Relaxed structures: AlAs0.25Sb0.75/AlAs0.75Sb0.25 on AlAs0.5Sb0.5(001)

Each layer is strained to the substrate's lattice, and an alloy is one quasirandom cell.

Bulk AlAs0.25Sb0.75, strained in its (001) plane (16 Al, 4 As and 12 Sb atoms), relaxed in r2SCAN+rVV10:
32
Lattice="8.3651 0 0 0 8.3651 0 0 0 12.3101" pbc="T T T"
Al 0.005 4.071 0.681
Al 4.176 4.058 0.705
Al 0.095 0.107 0.778
Al 4.08 0.12 0.798
As 2.071 0.069 2.275
Sb 6.284 0.055 2.278
Sb 2.076 4.144 2.286
Sb 6.288 4.125 2.28
Al 2.083 6.392 3.699
Al 1.996 2.002 3.834
Al 6.275 6.276 3.794
Al 6.383 2.086 3.936
As 0.032 2.073 5.354
Sb 4.164 2.077 5.35
Sb 0.023 6.287 5.36
Sb 4.155 6.291 5.354
Al 0.018 4.06 6.836
Al 0.003 0.117 6.855
Al 4.168 4.165 6.932
Al 4.183 0.018 6.954
Sb 2.066 0.06 8.493
Sb 6.301 0.059 8.492
Sb 2.067 4.117 8.495
Sb 6.299 4.12 8.493
Al 2.074 6.272 9.976
Al 6.29 6.286 9.999
Al 2.09 2.086 10.182
Al 6.273 2.071 10.2
As 0.015 2.064 11.568
As 4.165 2.064 11.569
Sb 0.015 6.295 11.581
Sb 4.167 6.293 11.576

Bulk AlAs0.75Sb0.25, strained in its (001) plane (16 Al, 12 As and 4 Sb atoms), relaxed in r2SCAN+rVV10:
32
Lattice="8.3651 0 0 0 8.3651 0 0 0 11.3222" pbc="T T T"
Al 0.113 4.169 0.629
Al 0.026 0.016 0.707
Al 4.157 0 0.73
Al 4.065 4.184 0.655
As 2.075 0.015 2.092
As 6.292 0.023 2.086
As 2.072 4.164 2.101
Sb 6.287 4.171 2.096
Al 2.004 6.279 3.406
Al 2.081 2.081 3.484
Al 6.387 6.381 3.533
Al 6.28 1.995 3.606
As 0.05 2.074 4.921
As 4.129 2.071 4.911
As 0.065 6.291 4.93
Sb 4.145 6.287 4.926
Al 0.123 0.007 6.311
Al 0.105 4.175 6.29
Al 4.057 0.102 6.393
Al 4.073 4.074 6.369
As 2.069 0.017 7.823
Sb 6.29 0.016 7.804
As 2.07 4.164 7.817
Sb 6.289 4.165 7.803
Al 2.073 2.076 9.205
Al 2.09 6.289 9.183
Al 6.285 2.091 9.397
Al 6.27 6.273 9.369
As 0.054 2.074 10.645
As 4.126 2.075 10.648
As 0.051 6.291 10.642
As 4.127 6.291 10.645

A superlattice of the two layers (48 Al, 24 As and 24 Sb atoms), relaxed in r2SCAN:
96
Lattice="8.3651 0 0 0 8.3651 0 0 0 35.4484" pbc="T T T"
Al 0.004 4.182 0.575
Al 0.112 0.008 0.717
Al 4.182 4.037 0.71
Al 4.051 0.126 0.853
Sb 6.309 0.037 2.244
Sb 6.322 4.14 2.232
Sb 2.046 4.156 2.236
As 2.035 0.049 2.283
Al 2.079 6.377 3.692
Al 1.964 2.013 3.795
Al 6.275 6.271 3.774
Al 6.415 2.087 3.88
As 0.028 2.076 5.34
Sb 4.169 2.083 5.276
Sb 0.018 6.281 5.345
Sb 4.156 6.286 5.331
Al 0.003 0.115 6.832
Al 0.016 4.06 6.818
Al 4.184 0.033 6.907
Al 4.169 4.153 6.891
Sb 2.073 0.062 8.461
Sb 6.295 0.063 8.461
Sb 2.072 4.115 8.464
Sb 6.293 4.12 8.46
Al 2.079 6.272 9.947
Al 6.289 6.285 9.965
Al 2.091 2.087 10.153
Al 6.273 2.077 10.167
As 0.013 2.071 11.536
As 4.169 2.07 11.536
Sb 4.172 6.288 11.546
Sb 0.013 6.289 11.55
Al 0.083 0.11 13.047
Al 0.009 4.068 12.977
Al 4.177 4.056 12.993
Al 4.093 0.122 13.062
As 2.077 0.076 14.512
Sb 6.281 0.06 14.566
Sb 2.083 4.14 14.585
Sb 6.287 4.118 14.575
Al 2.088 6.426 15.95
Al 2.013 1.969 16.108
Al 6.271 6.276 16.079
Al 6.379 2.083 16.242
As 0.054 2.038 17.623
Sb 0.039 6.313 17.609
Sb 4.138 6.326 17.622
Sb 4.155 2.048 17.668
Al 0.12 4.063 19.028
Al 0.003 0.107 19.166
Al 4.047 4.194 19.169
Al 4.193 8.363 19.306
As 2.05 0.032 20.581
As 6.327 0.043 20.626
As 2.034 4.148 20.578
Sb 6.314 4.161 20.555
Al 1.972 6.278 21.88
Al 2.076 2.083 21.99
Al 6.42 6.368 22.016
Al 6.286 2.019 22.121
As 0.053 2.081 23.435
As 4.128 2.077 23.411
As 0.069 6.288 23.442
Sb 4.145 6.281 23.376
Al 0.121 0.008 24.816
Al 0.108 4.177 24.801
Al 4.058 0.091 24.871
Al 4.07 4.085 24.856
As 2.075 0.015 26.317
Sb 6.284 0.013 26.301
As 2.076 4.169 26.313
Sb 6.284 4.169 26.299
Al 2.077 2.08 27.699
Al 2.091 6.287 27.68
Al 6.284 2.093 27.893
Al 6.269 6.272 27.87
As 0.057 2.08 29.144
As 4.124 2.08 29.146
As 0.054 6.286 29.139
As 4.123 6.286 29.142
Al 0.035 0.013 30.519
Al 4.147 -0.001 30.535
Al 0.11 4.172 30.467
Al 4.063 4.184 30.484
As 2.08 0.01 31.917
As 6.286 0.019 31.865
As 2.075 4.168 31.941
Sb 6.279 4.176 31.937
Al 2.082 2.074 33.313
Al 2.016 6.284 33.256
Al 6.368 6.415 33.345
Al 6.275 1.962 33.399
As 0.03 2.046 34.724
As 4.146 2.031 34.728
As 0.042 6.324 34.733
Sb 4.159 6.312 34.8
